Relaxed structures from a DFT study of these cases:
- tricarbonyl(1,3-cyclohexadiene)ruthenium adsorbed on a full inhibitor layer of bis(dimethylamino)dimethylsilane (bound by SiMe2(NMe2)2 → SiC6H17N2* + ½ H2; 1.9 per nm²) on bare Ru(0001)
- the reaction Ru(chd)(CO)3 → Ru(chd)(CO)2* + CO* (Ru(chd)(CO)3 = tricarbonyl(1,3-cyclohexadiene)ruthenium) at a full inhibitor layer of bis(dimethylamino)dimethylsilane (bound by SiMe2(NMe2)2 → SiC6H17N2* + ½ H2; 1.9 per nm²) on bare Ru(0001)
- the reaction Ru(chd)(CO)3 → Ru(chd)(CO)3* (between the inhibitors; Ru(chd)(CO)3 = tricarbonyl(1,3-cyclohexadiene)ruthenium) at a full inhibitor layer of bis(dimethylamino)dimethylsilane (bound by SiMe2(NMe2)2 → SiC6H17N2* + ½ H2; 1.9 per nm²) on bare Ru(0001)
- the reaction Ru(chd)(CO)3 → C9H7O3Ru* + H* (by C-H scission; Ru(chd)(CO)3 = tricarbonyl(1,3-cyclohexadiene)ruthenium) at a full inhibitor layer of bis(dimethylamino)dimethylsilane (bound by SiMe2(NMe2)2 → SiC6H17N2* + ½ H2; 1.9 per nm²) on bare Ru(0001)
- the reaction [C6H17N2Si]* + Ru(chd)(CO)3 → [C6H17N2Si]Ru(chd)(CO)2* + CO (Ru(chd)(CO)3 = tricarbonyl(1,3-cyclohexadiene)ruthenium) at a full inhibitor layer of bis(dimethylamino)dimethylsilane (bound by SiMe2(NMe2)2 → SiC6H17N2* + ½ H2; 1.9 per nm²) on bare Ru(0001)
- tricarbonyl(1,3-cyclohexadiene)ruthenium adsorbed on a full inhibitor layer of bis(dimethylamino)dimethylsilane (bound by SiMe2(NMe2)2 → SiC6H17N2* + ½ H2; 1.9 per nm²), less one molecule per cell, on bare Ru(0001)
- the reaction Ru(chd)(CO)3 → Ru(chd)(CO)2* + CO* (Ru(chd)(CO)3 = tricarbonyl(1,3-cyclohexadiene)ruthenium) at a full inhibitor layer of bis(dimethylamino)dimethylsilane (bound by SiMe2(NMe2)2 → SiC6H17N2* + ½ H2; 1.9 per nm²), less one molecule per cell, on bare Ru(0001)

They can include metastable forms and reference structures, such as a clean host or a free molecule. Learned potentials proposed many of the starting structures, and made any amorphous part.

A slab (C27H59N6O3Ru101Si3), relaxed in r2SCAN+rVV10 with the first 50 atoms held:
199
Lattice="13.485 0 0 -6.7425 11.6784 0 0 0 30" pbc="T T F"
Ru 0 1.557 6
Ru 2.697 1.557 6
Ru 5.394 1.557 6
Ru 8.091 1.557 6
Ru 10.788 1.557 6
Ru -1.349 3.893 6
Ru 1.348 3.893 6
Ru 4.045 3.893 6
Ru 6.742 3.893 6
Ru 9.439 3.893 6
Ru -2.697 6.229 6
Ru 0 6.229 6
Ru 2.697 6.229 6
Ru 5.394 6.229 6
Ru 8.091 6.229 6
Ru -4.046 8.564 6
Ru -1.349 8.564 6
Ru 1.348 8.564 6
Ru 4.045 8.564 6
Ru 6.742 8.564 6
Ru -5.394 10.9 6
Ru -2.697 10.9 6
Ru 0 10.9 6
Ru 2.697 10.9 6
Ru 5.394 10.9 6
Ru 1.348 0.779 8.126
Ru 4.045 0.779 8.126
Ru 6.742 0.779 8.126
Ru 9.439 0.779 8.126
Ru 12.136 0.779 8.126
Ru 0 3.114 8.126
Ru 2.697 3.114 8.126
Ru 5.394 3.114 8.126
Ru 8.091 3.114 8.126
Ru 10.788 3.114 8.126
Ru -1.349 5.45 8.126
Ru 1.348 5.45 8.126
Ru 4.045 5.45 8.126
Ru 6.742 5.45 8.126
Ru 9.439 5.45 8.126
Ru -2.697 7.786 8.126
Ru 0 7.786 8.126
Ru 2.697 7.786 8.126
Ru 5.394 7.786 8.126
Ru 8.091 7.786 8.126
Ru -4.046 10.121 8.126
Ru -1.349 10.121 8.126
Ru 1.348 10.121 8.126
Ru 4.045 10.121 8.126
Ru 6.742 10.121 8.126
Ru 10.797 1.548 10.235
Ru 2.69 1.562 10.246
Ru 5.386 1.554 10.244
Ru 8.086 1.551 10.23
Ru -1.329 3.896 10.242
Ru 6.733 3.902 10.244
Ru 9.447 3.893 10.228
Ru -1.356 8.578 10.241
Ru 4.061 8.568 10.246
Ru 6.739 8.566 10.225
Ru -5.39 10.905 10.235
Ru -2.7 10.898 10.245
Ru 5.375 10.912 10.231
Ru 0.006 1.564 10.265
Ru 1.344 3.896 10.272
Ru 4.06 3.891 10.257
Ru -2.674 6.223 10.259
Ru 0.005 6.22 10.262
Ru 2.711 6.221 10.262
Ru 5.402 6.231 10.284
Ru 8.088 6.23 10.255
Ru -4.04 8.573 10.264
Ru 1.365 8.57 10.258
Ru -0.015 10.899 10.275
Ru 2.697 10.896 10.252
Ru 8.141 3.094 12.241
Ru 1.366 0.796 12.275
Ru 4.043 0.754 12.27
Ru 6.731 0.777 12.269
Ru 9.433 0.849 12.318
Ru 12.145 0.78 12.285
Ru 5.415 3.042 12.344
Ru 2.688 3.095 12.274
Ru 10.762 3.097 12.254
Ru -1.346 5.443 12.341
Ru 1.363 5.452 12.303
Ru 9.458 5.466 12.259
Ru -2.725 7.772 12.289
Ru -0.018 7.812 12.28
Ru 2.693 7.755 12.308
Ru 8.102 7.752 12.274
Ru -4.037 10.139 12.325
Ru 6.736 10.11 12.349
Ru -0.008 3.097 12.417
Ru 4.067 5.392 12.355
Ru 6.8 5.432 12.378
Ru 5.427 7.797 12.398
Ru -1.333 10.089 12.388
Ru 1.307 10.124 12.35
Ru 4.064 10.174 12.511
C 2.691 11.082 13.746
C 4.22 8.6 13.872
C 7.568 10.104 14.12
C -0.458 9.392 14.242
H -0.116 8.306 14.253
H 1.577 5.924 14.391
O 3.18 8.064 14.366
H 12.193 0.978 14.463
C 4.124 5.187 14.495
C -1.546 5.604 14.454
H 0.471 9.941 14.498
O -4.762 10.275 14.503
H 6.456 0.773 14.614
H 4.279 1.006 14.643
H 7.628 2.105 14.555
H 11.086 2.39 14.592
N 5.568 2.688 14.558
H 8.571 3.696 14.578
N 7.065 5.226 14.642
H 3.463 2.591 14.693
N -0.323 2.866 14.718
H -2.61 5.565 14.694
H -3.38 8.241 14.738
H 1.097 1.296 14.823
H 3.232 4.653 14.833
H 9.134 5.342 14.846
H -1.22 6.602 14.758
H 7.833 7.185 14.774
Ru 5.715 9.808 14.784
H 4.027 6.211 14.854
O 2.386 11.224 14.911
C 6.671 1.798 14.969
C 4.332 2.036 15.034
C 12.032 1.962 14.95
C 8.336 4.632 15.085
H 6.11 7.074 15.125
H 1.706 2.921 15.22
Si 5.585 4.373 15.171
C 0.865 2.245 15.325
C 7.063 6.57 15.257
H 0.71 7.072 15.422
C 1.347 6.191 15.452
Si -0.707 4.435 15.579
C -2.982 8.279 15.761
H 2.299 6.47 15.892
Si -1.441 9.327 15.877
H 11.928 1.745 16.019
H 6.75 1.739 16.058
H 4.321 1.955 16.127
H -2.752 7.26 16.069
H 8.344 4.478 16.174
N 0.744 5.108 16.181
H 3.221 9.57 16.152
H 7.312 6.494 16.321
H 1.404 9.21 16.275
H 11.093 0.024 16.371
H 0.707 2.043 16.396
H -3.781 8.656 16.396
H -3.939 10.873 16.392
C 4.248 9.536 16.468
C 4.9 10.787 16.527
H -6.53 11.591 16.526
H 7.883 9.243 16.605
C 6.322 10.716 16.605
N -1.843 10.891 16.569
H 4.472 7.436 16.729
C 6.815 9.382 16.713
H 10.708 3.675 16.77
C 5.656 4.276 17.05
N -0.411 8.492 17.017
H 0.166 11.36 17.025
C -1.782 4.016 17.065
H 2.422 4.219 17.133
C -3.17 11.134 17.114
C 0.986 8.811 17.198
C 4.643 8.353 17.305
H 3.457 0.52 17.356
H 4.778 3.754 17.437
H 6.539 3.765 17.444
C 1.452 4.682 17.368
H 5.634 5.281 17.479
H 1.559 7.914 17.461
C -0.83 11.427 17.466
H -1.904 4.941 17.637
H 5.707 0.806 17.674
H -1.368 3.264 17.742
C 6.105 8.485 17.708
H 6.59 7.513 17.799
H 0.864 3.951 17.926
H 1.647 5.528 18.04
H 1.157 9.548 17.998
H -3.357 10.579 18.05
H -2.038 7.708 18.105
C -0.976 7.927 18.226
H 3.988 8.286 18.185
H -0.807 10.909 18.438
H -0.465 6.988 18.483
H 6.179 8.952 18.698
H -0.87 8.601 19.092

A slab (C27H59N6O3Ru101Si3), relaxed in r2SCAN+rVV10 with the first 50 atoms held:
199
Lattice="13.485 0 0 -6.7425 11.6784 0 0 0 30" pbc="T T F"
Ru 0 1.557 6
Ru 2.697 1.557 6
Ru 5.394 1.557 6
Ru 8.091 1.557 6
Ru 10.788 1.557 6
Ru -1.349 3.893 6
Ru 1.348 3.893 6
Ru 4.045 3.893 6
Ru 6.742 3.893 6
Ru 9.439 3.893 6
Ru -2.697 6.229 6
Ru 0 6.229 6
Ru 2.697 6.229 6
Ru 5.394 6.229 6
Ru 8.091 6.229 6
Ru -4.046 8.564 6
Ru -1.349 8.564 6
Ru 1.348 8.564 6
Ru 4.045 8.564 6
Ru 6.742 8.564 6
Ru -5.394 10.9 6
Ru -2.697 10.9 6
Ru 0 10.9 6
Ru 2.697 10.9 6
Ru 5.394 10.9 6
Ru 1.348 0.779 8.126
Ru 4.045 0.779 8.126
Ru 6.742 0.779 8.126
Ru 9.439 0.779 8.126
Ru 12.136 0.779 8.126
Ru 0 3.114 8.126
Ru 2.697 3.114 8.126
Ru 5.394 3.114 8.126
Ru 8.091 3.114 8.126
Ru 10.788 3.114 8.126
Ru -1.349 5.45 8.126
Ru 1.348 5.45 8.126
Ru 4.045 5.45 8.126
Ru 6.742 5.45 8.126
Ru 9.439 5.45 8.126
Ru -2.697 7.786 8.126
Ru 0 7.786 8.126
Ru 2.697 7.786 8.126
Ru 5.394 7.786 8.126
Ru 8.091 7.786 8.126
Ru -4.046 10.121 8.126
Ru -1.349 10.121 8.126
Ru 1.348 10.121 8.126
Ru 4.045 10.121 8.126
Ru 6.742 10.121 8.126
Ru 2.693 1.559 10.247
Ru 8.09 1.56 10.222
Ru 10.802 1.563 10.227
Ru 9.447 3.885 10.241
Ru 1.351 8.565 10.25
Ru 4.066 8.569 10.244
Ru 6.747 8.556 10.225
Ru -5.381 10.905 10.233
Ru -2.699 10.893 10.247
Ru 2.701 10.901 10.24
Ru 5.373 10.916 10.217
Ru -0.004 1.554 10.272
Ru 5.391 1.551 10.252
Ru -1.342 3.903 10.27
Ru 1.351 3.885 10.257
Ru 4.061 3.891 10.252
Ru 6.742 3.9 10.26
Ru -2.685 6.226 10.27
Ru -0.011 6.216 10.251
Ru 2.713 6.221 10.255
Ru 5.403 6.227 10.278
Ru 8.093 6.233 10.251
Ru -4.043 8.574 10.267
Ru -1.363 8.569 10.253
Ru -0.013 10.906 10.257
Ru 1.362 0.788 12.275
Ru 4.053 0.754 12.271
Ru 6.741 0.784 12.263
Ru 12.127 0.757 12.296
Ru 2.702 3.087 12.266
Ru 8.131 3.109 12.255
Ru 10.773 3.132 12.278
Ru 4.042 5.412 12.335
Ru 1.333 5.454 12.289
Ru 9.47 5.451 12.28
Ru -2.724 7.778 12.322
Ru -0.011 7.799 12.269
Ru 2.695 7.778 12.288
Ru 8.105 7.755 12.273
Ru -4.035 10.143 12.319
Ru 1.324 10.134 12.277
Ru 6.746 10.112 12.329
Ru 9.437 0.787 12.446
Ru -0.006 3.08 12.401
Ru 5.407 3.053 12.353
Ru 6.789 5.448 12.368
Ru -1.288 5.452 12.398
Ru 5.416 7.801 12.389
Ru -1.292 10.103 12.371
Ru 4.067 10.165 12.357
C 4.165 8.681 13.822
C 7.481 10.245 14.125
H 1.181 5.634 14.213
C 0.046 5.797 14.204
H 0.345 8.544 14.198
C -0.187 9.536 14.174
C 9.312 0.726 14.27
O 3.126 8.145 14.334
C 3.943 5.229 14.464
H 0.629 10.242 14.462
H 7.585 2.447 14.643
N 5.5 2.791 14.589
H 8.533 3.971 14.627
N 6.908 5.369 14.623
H -2.427 7.407 14.604
O -4.876 10.441 14.565
H 4.41 0.986 14.733
H 6.582 0.995 14.726
H 12.375 1.052 14.686
H 11.24 2.419 14.722
H 3.423 2.458 14.657
N -0.193 2.957 14.69
H 3.106 4.577 14.734
H -0.05 6.79 14.659
H 7.539 7.38 14.722
H -3.508 8.837 14.668
Ru 5.591 9.978 14.718
H 1.294 1.446 14.752
H 8.951 5.671 14.8
H 10.651 4.659 14.944
H 3.71 6.219 14.861
C 4.33 2.033 15.066
C 6.671 2.042 15.057
C 12.203 2.062 15.088
H 1.847 3.098 15.101
C 8.221 4.905 15.089
H 5.822 7.157 15.054
Si 5.439 4.488 15.159
C 6.806 6.722 15.205
C -2.777 8.254 15.226
C 1.039 2.389 15.253
O 9.167 0.718 15.433
Si -0.499 4.584 15.471
Si -1.283 9.262 15.684
C -2.295 4.716 15.889
H 1.568 8.494 16
H 3.041 10.004 16.026
H -3.302 7.806 16.076
H 4.279 2.017 16.163
H 6.737 2.038 16.151
H 12.163 1.984 16.184
H 8.252 4.807 16.183
H 0.941 2.202 16.331
H 2.129 5.541 16.326
H -2.483 5.694 16.335
H 7.041 6.682 16.273
H 11.151 0.31 16.355
C 4.061 9.849 16.354
H -3.825 10.383 16.529
N -1.752 10.721 16.509
C 4.848 11.014 16.47
H -6.513 11.607 16.525
H 10.802 3.945 16.554
H 4.068 7.728 16.594
H 7.657 9.167 16.57
C 6.252 10.797 16.569
C 6.604 9.419 16.658
N -0.372 8.248 16.773
H 0.255 11.3 16.835
C 5.504 4.456 17.041
N 0.342 4.655 16.989
C 1.057 8.368 16.954
C 1.754 4.925 17.142
C -3.054 10.844 17.14
H 2.358 4.003 17.187
C 4.315 8.617 17.182
H 3.42 0.226 17.259
C -0.714 11.31 17.34
H 4.763 3.762 17.444
H 5.245 5.445 17.429
H 1.45 7.46 17.416
H 6.475 4.178 17.458
H 5.784 0.676 17.569
C 5.772 8.596 17.625
H 1.336 9.209 17.611
H 6.144 7.576 17.722
H -2.104 7.808 17.895
C -1.019 7.839 18.007
H 3.641 8.608 18.049
H -1.254 3.838 18.103
H 1.935 5.467 18.079
H -3.076 10.395 18.147
C -0.182 4.01 18.181
H -0.682 6.834 18.292
H -0.602 10.789 18.304
H 0.305 3.041 18.376
H 5.868 9.048 18.62
H -0.792 8.518 18.845
H -0.006 4.64 19.062

A slab (C18H51N6Ru100Si3), relaxed in r2SCAN+rVV10 with the first 50 atoms held:
178
Lattice="13.485 0 0 -6.7425 11.6784 0 0 0 25" pbc="T T F"
Ru 0 1.557 6
Ru 2.697 1.557 6
Ru 5.394 1.557 6
Ru 8.091 1.557 6
Ru 10.788 1.557 6
Ru -1.349 3.893 6
Ru 1.348 3.893 6
Ru 4.045 3.893 6
Ru 6.742 3.893 6
Ru 9.439 3.893 6
Ru -2.697 6.229 6
Ru 0 6.229 6
Ru 2.697 6.229 6
Ru 5.394 6.229 6
Ru 8.091 6.229 6
Ru -4.046 8.564 6
Ru -1.349 8.564 6
Ru 1.348 8.564 6
Ru 4.045 8.564 6
Ru 6.742 8.564 6
Ru -5.394 10.9 6
Ru -2.697 10.9 6
Ru 0 10.9 6
Ru 2.697 10.9 6
Ru 5.394 10.9 6
Ru 1.348 0.779 8.126
Ru 4.045 0.779 8.126
Ru 6.742 0.779 8.126
Ru 9.439 0.779 8.126
Ru 12.136 0.779 8.126
Ru 0 3.114 8.126
Ru 2.697 3.114 8.126
Ru 5.394 3.114 8.126
Ru 8.091 3.114 8.126
Ru 10.788 3.114 8.126
Ru -1.349 5.45 8.126
Ru 1.348 5.45 8.126
Ru 4.045 5.45 8.126
Ru 6.742 5.45 8.126
Ru 9.439 5.45 8.126
Ru -2.697 7.786 8.126
Ru 0 7.786 8.126
Ru 2.697 7.786 8.126
Ru 5.394 7.786 8.126
Ru 8.091 7.786 8.126
Ru -4.046 10.121 8.126
Ru -1.349 10.121 8.126
Ru 1.348 10.121 8.126
Ru 4.045 10.121 8.126
Ru 6.742 10.121 8.126
Ru 2.697 1.562 10.248
Ru 8.093 1.553 10.241
Ru 10.789 1.558 10.249
Ru -1.362 8.575 10.239
Ru 1.364 8.565 10.242
Ru 6.747 8.568 10.24
Ru -2.702 10.908 10.228
Ru 2.707 10.902 10.248
Ru 0.003 1.555 10.25
Ru 5.396 1.558 10.251
Ru -1.341 3.894 10.26
Ru 1.343 3.88 10.266
Ru 4.057 3.893 10.262
Ru 6.738 3.903 10.263
Ru 9.439 3.897 10.25
Ru -2.694 6.222 10.253
Ru -0.015 6.215 10.256
Ru 2.706 6.222 10.26
Ru 5.402 6.217 10.254
Ru 8.091 6.224 10.25
Ru -4.042 8.57 10.256
Ru 4.04 8.565 10.257
Ru -5.393 10.895 10.251
Ru -0.01 10.905 10.255
Ru 5.393 10.893 10.256
Ru 1.386 0.735 12.287
Ru 12.127 0.734 12.293
Ru 4.041 0.751 12.285
Ru 6.761 0.783 12.279
Ru 9.441 0.786 12.291
Ru 2.708 3.076 12.278
Ru 8.138 3.101 12.276
Ru 10.745 3.127 12.284
Ru 1.314 5.464 12.31
Ru 9.464 5.452 12.291
Ru -2.73 7.772 12.305
Ru 0.008 7.823 12.267
Ru 2.725 7.797 12.289
Ru 5.38 7.823 12.282
Ru 8.126 7.82 12.273
Ru -4.039 10.124 12.303
Ru 1.356 10.149 12.321
Ru 4.043 10.112 12.306
Ru 6.76 10.108 12.295
Ru -0.016 3.022 12.392
Ru 5.422 3.083 12.375
Ru -1.297 5.435 12.395
Ru 4.015 5.447 12.35
Ru 6.777 5.491 12.38
Ru -1.319 10.099 12.364
C -0.165 9.425 14.034
H 0.235 8.344 14.111
H 0.988 5.312 14.256
C -0.134 5.519 14.265
H 0.762 10.039 14.284
H 12.691 0.609 14.508
C 3.802 5.353 14.49
H 5.388 7.484 14.484
H 7.745 2.824 14.608
N 5.617 3.022 14.631
N 6.704 5.793 14.649
H 1.47 1.368 14.742
H 11.324 1.762 14.663
N -0.222 2.642 14.695
H 7.128 7.867 14.667
H 6.845 1.322 14.815
H 3.567 2.539 14.796
H 10.382 4.006 14.759
H 2.997 4.668 14.771
H -0.204 6.494 14.757
H -2.249 7.254 14.787
H 4.668 1.157 14.875
H 8.749 6.217 14.875
H 3.532 6.332 14.905
C 12.337 1.538 15
C 6.328 7.187 14.981
H -3.405 8.571 14.987
C 6.865 2.385 15.09
H 1.791 3.075 15.105
C 4.521 2.199 15.186
H 8.325 4.535 15.177
Si 5.364 4.723 15.169
C 1.083 2.261 15.253
C 7.996 5.556 15.319
Si -0.748 4.226 15.424
C -2.535 8.09 15.442
H -3.648 10.718 15.499
H 1.81 8.68 15.571
C 10.905 4.16 15.71
Si -1.106 9.272 15.658
H 12.313 1.318 16.078
H -2.901 5.124 16.111
H 6.178 7.315 16.063
H 6.976 2.456 16.182
H 1.01 2.049 16.33
H 4.513 2.238 16.283
H 1.674 5.45 16.347
H 10.591 3.375 16.4
H 7.929 5.772 16.394
H -2.85 7.66 16.399
N -1.742 10.706 16.399
C -3.171 10.955 16.452
C 1.494 8.595 16.613
H 3.378 0.335 16.656
N 0.053 8.559 16.738
N -0.037 4.42 16.999
H 1.935 7.674 17.013
C 5.419 4.694 17.055
C 1.319 4.878 17.203
H 1.944 9.435 17.169
H -3.671 10.378 17.247
H 2.021 4.043 17.372
H 5.41 5.715 17.444
H 0.053 11.153 17.391
H 5.584 0.754 17.458
H 4.526 4.205 17.451
H 6.291 4.191 17.48
C -1.016 11.346 17.478
H -1.576 3.439 18.05
H 1.376 5.526 18.086
C -0.373 8.216 18.081
C -0.549 3.771 18.189
H -1.45 8.359 18.194
H -0.15 7.167 18.314
H 0.056 2.895 18.475
H -1.343 10.994 18.469
H 0.124 8.842 18.838
H -0.533 4.464 19.041

A slab (C18H51N6Ru100Si3), relaxed in r2SCAN+rVV10 with the first 50 atoms held:
178
Lattice="13.485 0 0 -6.7425 11.6784 0 0 0 25" pbc="T T F"
Ru 0 1.557 6
Ru 2.697 1.557 6
Ru 5.394 1.557 6
Ru 8.091 1.557 6
Ru 10.788 1.557 6
Ru -1.349 3.893 6
Ru 1.348 3.893 6
Ru 4.045 3.893 6
Ru 6.742 3.893 6
Ru 9.439 3.893 6
Ru -2.697 6.229 6
Ru 0 6.229 6
Ru 2.697 6.229 6
Ru 5.394 6.229 6
Ru 8.091 6.229 6
Ru -4.046 8.564 6
Ru -1.349 8.564 6
Ru 1.348 8.564 6
Ru 4.045 8.564 6
Ru 6.742 8.564 6
Ru -5.394 10.9 6
Ru -2.697 10.9 6
Ru 0 10.9 6
Ru 2.697 10.9 6
Ru 5.394 10.9 6
Ru 1.348 0.779 8.126
Ru 4.045 0.779 8.126
Ru 6.742 0.779 8.126
Ru 9.439 0.779 8.126
Ru 12.136 0.779 8.126
Ru 0 3.114 8.126
Ru 2.697 3.114 8.126
Ru 5.394 3.114 8.126
Ru 8.091 3.114 8.126
Ru 10.788 3.114 8.126
Ru -1.349 5.45 8.126
Ru 1.348 5.45 8.126
Ru 4.045 5.45 8.126
Ru 6.742 5.45 8.126
Ru 9.439 5.45 8.126
Ru -2.697 7.786 8.126
Ru 0 7.786 8.126
Ru 2.697 7.786 8.126
Ru 5.394 7.786 8.126
Ru 8.091 7.786 8.126
Ru -4.046 10.121 8.126
Ru -1.349 10.121 8.126
Ru 1.348 10.121 8.126
Ru 4.045 10.121 8.126
Ru 6.742 10.121 8.126
Ru 2.697 1.559 10.248
Ru 8.087 1.55 10.24
Ru -1.342 3.889 10.24
Ru 9.447 3.897 10.237
Ru -2.703 6.235 10.249
Ru 2.7 6.225 10.241
Ru 8.09 6.223 10.247
Ru -1.353 8.569 10.235
Ru 6.743 8.568 10.243
Ru -5.396 10.898 10.238
Ru -2.695 10.9 10.248
Ru -0.01 10.91 10.248
Ru 2.696 10.908 10.247
Ru -0.007 1.569 10.276
Ru 5.397 1.562 10.255
Ru 10.808 1.551 10.259
Ru 1.341 3.888 10.266
Ru 4.053 3.894 10.26
Ru 6.729 3.898 10.263
Ru 0.007 6.231 10.261
Ru 5.392 6.22 10.256
Ru 4.037 8.549 10.263
Ru -4.043 8.564 10.251
Ru 1.349 8.557 10.258
Ru 5.394 10.902 10.264
Ru 4.053 0.739 12.28
Ru 1.394 0.774 12.288
Ru 6.736 0.757 12.288
Ru 9.454 0.816 12.325
Ru 2.672 3.114 12.28
Ru 8.089 3.117 12.253
Ru 10.748 3.073 12.304
Ru -1.359 5.476 12.3
Ru 1.356 5.478 12.287
Ru 9.446 5.476 12.275
Ru -2.704 7.807 12.297
Ru -0.041 7.781 12.293
Ru 5.42 7.808 12.278
Ru 8.12 7.811 12.28
Ru -4.035 10.119 12.297
Ru -1.37 10.125 12.3
Ru 1.34 10.12 12.297
Ru 4.056 10.09 12.298
Ru 6.769 10.08 12.273
Ru 12.213 0.716 12.382
Ru 5.385 3.09 12.368
Ru -0.023 3.169 12.404
Ru 4.021 5.475 12.355
Ru 6.778 5.474 12.368
Ru 2.628 7.835 12.39
C 2.495 9.179 14.109
H 1.77 10.097 14.095
C 10.225 2.192 14.222
H 9.879 1.111 14.29
H -0.783 5.562 14.316
H 3.483 9.681 14.303
H 1.151 1.156 14.429
H -2.333 4.636 14.47
C 3.952 5.572 14.516
H 3.214 2.997 14.623
N 5.336 3 14.619
N 6.876 5.618 14.635
N 12.601 0.597 14.723
H 6.189 1.093 14.743
N -0.546 3.49 14.716
H 5.851 7.492 14.719
H 7.623 7.594 14.662
H 3.969 1.398 14.762
H 9.472 2.74 14.794
H 8.971 5.731 14.76
H 3.886 6.61 14.845
H -5.876 11.111 14.791
H 7.362 2.404 14.851
H 8.31 4.096 14.904
C -1.317 4.742 14.858
H 3.031 5.099 14.865
C 0.546 0.451 15.028
H 5.474 10.232 15
Si 11.831 2.144 15.123
C 4.043 2.446 15.078
C 6.776 7.027 15.074
H -0.486 8.809 15.096
C 6.364 2.096 15.154
H 1.184 4.551 15.204
Si 5.41 4.718 15.17
C 8.151 5.132 15.185
H 0.072 7.154 15.201
H 1.426 11.59 15.247
H 4.098 11.279 15.411
H 1.313 2.814 15.492
C 5.182 11.185 15.455
C 0.649 3.667 15.56
C 0.109 8.12 15.706
Si 1.85 8.747 15.837
H -1.366 5.079 15.903
H 0.757 0.644 16.092
H 6.309 2.033 16.248
H 3.953 2.488 16.174
H 6.821 7.103 16.17
H 8.179 5.228 16.279
C 1.335 11.462 16.328
H 5.484 11.187 16.511
H 0.372 3.828 16.611
H 0.263 11.515 16.578
H -0.376 8.03 16.683
H 4.462 8.905 16.668
H 8.564 0.647 16.808
N 2.789 7.65 16.766
N 1.928 10.224 16.782
C 11.599 2.226 16.989
C 5.62 4.559 17.046
H 4.825 7.216 17.027
H 2.893 5.579 17.137
H 1.264 6.26 17.123
C 4.111 8.023 17.205
H 10.843 1.506 17.311
H 11.251 3.218 17.292
H 6.463 3.918 17.316
C 2.296 6.458 17.409
H -0.969 2.017 17.547
H 4.728 4.136 17.513
H 5.791 5.524 17.525
C 1.752 10.103 18.22
H 4.139 8.255 18.283
H 2.331 6.555 18.507
H 0.691 10.164 18.513
H 2.147 9.156 18.583
H 2.276 10.917 18.738
